Relaxed crystal structures

Mn2CoZn (P4mm), relaxed in r2SCAN:
{"group": "P4mm", "cell": {"a": 3.008, "c": 5.759}, "sites": [["Mn", "1a", 0, 0, 0], ["Mn", "1b", 0.5, 0.5, 0.2631], ["Co", "1a", 0, 0, 0.4939], ["Zn", "1b", 0.5, 0.5, 0.723]]}

Mn2CoZn (P4/mmm), relaxed in r2SCAN:
{"group": "P4/mmm", "cell": {"a": 3.021, "c": 5.788}, "sites": [["Co", "1a", 0, 0, 0], ["Zn", "1b", 0, 0, 0.5], ["Mn", "2h", 0.5, 0.5, 0.2351]]}

Mn2CoZn (Fm-3m), relaxed in r2SCAN:
{"group": "Fm-3m", "cell": {"a": 5.916}, "sites": [["Co", "4a", 0, 0, 0], ["Zn", "4b", 0.5, 0.5, 0.5], ["Mn", "8c", 0.25, 0.25, 0.25]]}

Mn2CoZn (Imm2), relaxed in r2SCAN:
{"group": "Imm2", "cell": {"a": 3.169, "b": 4.095, "c": 7.996}, "sites": [["Mn", "2a", 0, 0, 0], ["Mn", "2b", 0, 0.5, 0.2435], ["Co", "2a", 0, 0, 0.5004], ["Zn", "2b", 0, 0.5, 0.7563]]}

Mn2CoZn (P4/mmm), relaxed in r2SCAN:
{"group": "P4/mmm", "cell": {"a": 4.083, "c": 3.134}, "sites": [["Co", "1a", 0, 0, 0], ["Zn", "1c", 0.5, 0.5, 0], ["Mn", "2e", 0, 0.5, 0.5]]}

Mn2CoZn (P4/mmm), relaxed in r2SCAN:
{"group": "P4/mmm", "cell": {"a": 2.923, "c": 12.173}, "sites": [["Mn", "1a", 0, 0, 0], ["Co", "2h", 0.5, 0.5, 0.1186], ["Mn", "2g", 0, 0, 0.228], ["Zn", "2h", 0.5, 0.5, 0.3596], ["Mn", "1b", 0, 0, 0.5]]}

Mn2CoZn (P4/nmm), relaxed in r2SCAN:
{"group": "P4/nmm", "origin": 2, "cell": {"a": 2.98, "c": 11.756}, "sites": [["Mn", "2c", 0.25, 0.25, 0.0641], ["Co", "2c", 0.25, 0.25, 0.816], ["Mn", "2c", 0.25, 0.25, 0.2977], ["Zn", "2c", 0.25, 0.25, 0.5651]]}

Mn2CoZn (P1), relaxed in r2SCAN:
{"group": "P1", "cell": {"a": 6.589, "b": 6.371, "c": 6.279, "alpha": 90.19, "beta": 90.48, "gamma": 90.42}, "sites": [["Co", "1a", 0.064, 0.064, 0.064], ["Co", "1a", 0.4464, 0.9238, 0.5755], ["Co", "1a", 0.9338, 0.5616, 0.4761], ["Co", "1a", 0.5736, 0.4405, 0.9651], ["Co", "1a", 0.6885, 0.6715, 0.7064], ["Mn", "1a", 0.8191, 0.3042, 0.2144], ["Mn", "1a", 0.3272, 0.1795, 0.8324], ["Mn", "1a", 0.1831, 0.8113, 0.3228], ["Zn", "1a", 0.1347, 0.1961, 0.4641], ["Zn", "1a", 0.385, 0.7933, 0.9629], ["Zn", "1a", 0.8761, 0.6943, 0.0682], ["Zn", "1a", 0.6181, 0.2954, 0.572], ["Zn", "1a", 0.4521, 0.1223, 0.2266], ["Mn", "1a", 0.9464, 0.3563, 0.8096], ["Mn", "1a", 0.0536, 0.863, 0.73], ["Mn", "1a", 0.559, 0.6293, 0.3179], ["Mn", "1a", 0.2044, 0.4508, 0.1331], ["Mn", "1a", 0.8033, 0.9488, 0.4051], ["Mn", "1a", 0.7063, 0.0419, 0.8954], ["Mn", "1a", 0.2978, 0.5448, 0.6379]]}

Mn2CoZn (Pm-3m), relaxed in r2SCAN:
{"group": "Pm-3m", "cell": {"a": 5.929}, "sites": [["Co", "1a", 0, 0, 0], ["Co", "3d", 0.5, 0, 0], ["Zn", "3c", 0, 0.5, 0.5], ["Zn", "1b", 0.5, 0.5, 0.5], ["Mn", "8g", 0.2407, 0.2407, 0.2407]]}
